Relaxed point defects in LiTa3O8 (P21/c)

Each is one defect in a periodic cell, named by the atoms that it adds and removes. Nearby atoms may have rearranged, and its site needn't be the most stable one. Unless it was free, the lattice is the bulk crystal's, which may come from another functional.

Tc in place of one Ta atom (Li16O128Ta47Tc, charge +1, atomic moments summing to 0.9 μB), loosely relaxed in r2SCAN:
192
Lattice="7.4633 -10.0887 0.0059 7.4633 10.0887 0.0059 2.9227 0 14.5844" pbc="T T T"
O 9.947 -5.623 0.638
O 2.467 -0.52 0.575
O 9.935 -0.529 0.585
O 9.93 4.514 0.589
O 6.152 -7.232 0.707
O 6.143 -2.184 0.707
O 6.134 2.858 0.71
O 6.134 7.902 0.697
Ta 5.243 -3.818 1.129
Li 8.86 -3.791 1.13
Ta 5.234 1.222 1.133
Ta 12.7 1.23 1.135
Ta 5.228 6.29 1.126
Li 1.406 1.238 1.151
Li 8.89 1.225 1.15
Li 8.865 6.266 1.158
O 7.038 -4.712 1.434
O 7.023 0.336 1.439
O 14.493 0.323 1.442
O 3.569 -2.916 1.48
O 11.013 -2.925 1.489
O 11.036 2.131 1.487
O 3.578 2.18 1.499
O 6.986 5.354 1.461
O 8.54 -7.052 2.245
O 4.623 4.58 2.243
O 4.713 -5.469 2.259
O 8.513 -2.023 2.262
O 4.696 -0.423 2.257
O 12.168 -0.429 2.262
O 8.527 3.006 2.261
O 8.51 8.071 2.259
Ta 6.824 -6.351 2.367
Tc 10.423 -6.346 2.43
Ta 2.958 -1.32 2.417
Ta 6.803 -1.306 2.376
Ta 10.421 -1.308 2.434
Ta 14.261 -1.306 2.384
Ta 6.824 3.7 2.381
Ta 10.439 3.738 2.437
O 5.848 -2.961 3.145
O 13.298 -2.972 3.149
O 13.324 2.08 3.149
O 9.658 -4.743 3.177
O 9.594 0.338 3.186
O 2.138 0.356 3.174
O 5.84 2.081 3.152
O 9.59 5.383 3.184
O 3.001 2.911 3.959
O 6.823 -5.487 4.146
O 3.059 -2.176 4.114
O 10.533 -2.193 4.116
O 10.534 2.862 4.122
O 6.797 4.592 4.146
O 6.811 -0.442 4.153
O 14.274 -0.45 4.162
Ta 5.858 -3.836 4.916
Ta 9.713 -3.833 4.882
Ta 2.194 1.108 4.913
Ta 5.868 1.216 4.933
Ta 9.7 1.212 4.872
Ta 13.313 1.213 4.918
Ta 5.858 6.239 4.915
Ta 9.701 6.255 4.87
O 7.976 -7.999 5.029
O 7.964 -2.958 5.037
O 4.134 0.541 5.023
O 11.608 0.497 5.043
O 7.951 2.093 5.043
O 11.608 5.546 5.042
O 7.946 7.132 5.042
O 11.617 -4.568 5.05
O 9.118 -5.47 5.779
O 1.621 -0.438 5.819
O 9.095 -0.396 5.818
O 9.088 4.651 5.817
O 5.638 -2.202 5.859
O 13.071 -2.206 5.874
O 13.109 2.845 5.863
O 5.626 2.853 5.865
Li 3.796 -1.3 6.145
Ta 7.429 -6.34 6.163
Li 11.285 -6.301 6.249
Ta 7.428 -1.301 6.165
Li 11.225 -1.291 6.155
Ta 14.827 -1.332 6.187
Ta 7.428 3.746 6.176
Li 11.244 3.751 6.151
O 6.534 -4.711 6.588
O 6.514 0.327 6.594
O 13.986 0.331 6.593
O 6.516 5.377 6.591
O 10.205 -8.081 6.699
O 10.195 -3.071 6.716
O 10.19 1.992 6.721
O 10.189 7.037 6.722
O 7.673 -7.04 7.865
O 7.668 -1.999 7.869
O 7.661 3.046 7.877
O 7.645 8.081 7.878
O 11.344 -5.37 8.024
O 3.872 -0.327 7.992
O 11.336 -0.337 8.007
O 11.336 4.709 8.003
Li 6.611 -3.754 8.447
Ta 10.427 -3.744 8.444
Ta 2.966 1.302 8.415
Ta 10.429 1.293 8.43
Ta 10.428 6.336 8.429
Li 6.611 1.289 8.45
Li 14.076 1.293 8.451
Li 6.606 6.325 8.457
O 4.755 -2.846 8.722
O 12.22 -2.846 8.737
O 4.757 2.202 8.727
O 12.221 2.195 8.731
O 8.762 -4.651 8.771
O 8.758 0.394 8.776
O 16.225 0.392 8.767
O 8.757 5.437 8.776
O 6.248 -5.549 9.547
O 6.244 -0.504 9.549
O 9.892 7.996 9.549
O 9.896 -7.14 9.553
O 9.893 -2.094 9.556
O 13.711 -0.499 9.557
O 9.896 2.947 9.556
O 6.247 4.542 9.561
Ta 8.152 -6.252 9.729
Ta 12 -6.26 9.688
Ta 4.529 -1.215 9.664
Ta 8.149 -1.206 9.726
Ta 11.998 -1.211 9.679
Ta 15.617 -1.202 9.739
Ta 8.158 3.837 9.732
Ta 11.998 3.829 9.672
O 11.036 -4.602 10.45
O 11.038 0.443 10.442
O 3.57 0.451 10.426
O 11.039 5.488 10.441
O 7.321 -2.864 10.472
O 14.783 -2.86 10.48
O 7.317 2.182 10.476
O 14.785 2.181 10.475
O 8.263 -5.385 11.411
O 4.539 -2.077 11.441
O 8.259 -0.342 11.414
O 15.728 -0.338 11.418
O 8.262 4.702 11.417
O 12.007 -2.083 11.455
O 4.549 2.97 11.463
O 12.006 2.965 11.451
Ta 7.427 -3.729 12.157
Ta 11.049 -3.737 12.228
Ta 3.581 1.303 12.209
Ta 7.428 1.309 12.154
Ta 11.046 1.309 12.22
Ta 14.891 1.321 12.164
Ta 7.427 6.359 12.156
Ta 11.048 6.351 12.218
O 9.336 -8.066 12.333
O 9.336 -3.026 12.339
O 5.682 0.427 12.328
O 13.153 0.428 12.337
O 9.332 2.019 12.338
O 13.15 5.472 12.339
O 9.332 7.059 12.339
O 13.152 -4.624 12.354
O 6.821 -2.128 13.11
O 14.287 -2.127 13.117
O 3.357 -0.327 13.15
O 6.821 2.912 13.12
O 14.287 2.919 13.117
O 10.832 -5.367 13.183
O 10.826 -0.326 13.16
O 10.824 4.719 13.163
Li 8.972 -6.275 13.438
Li 8.969 -1.23 13.436
Li 16.43 -1.229 13.434
Li 8.968 3.814 13.437
Ta 12.617 -6.285 13.47
Ta 5.152 -1.229 13.453
Ta 12.619 -1.223 13.459
Ta 12.615 3.818 13.464
O 11.707 -7.906 13.891
O 11.712 -2.854 13.893
O 11.709 2.188 13.888
O 11.707 7.233 13.888
O 7.921 -4.519 14.013
O 7.908 0.527 14.016
O 15.384 0.528 14.017
O 7.906 5.565 14.02
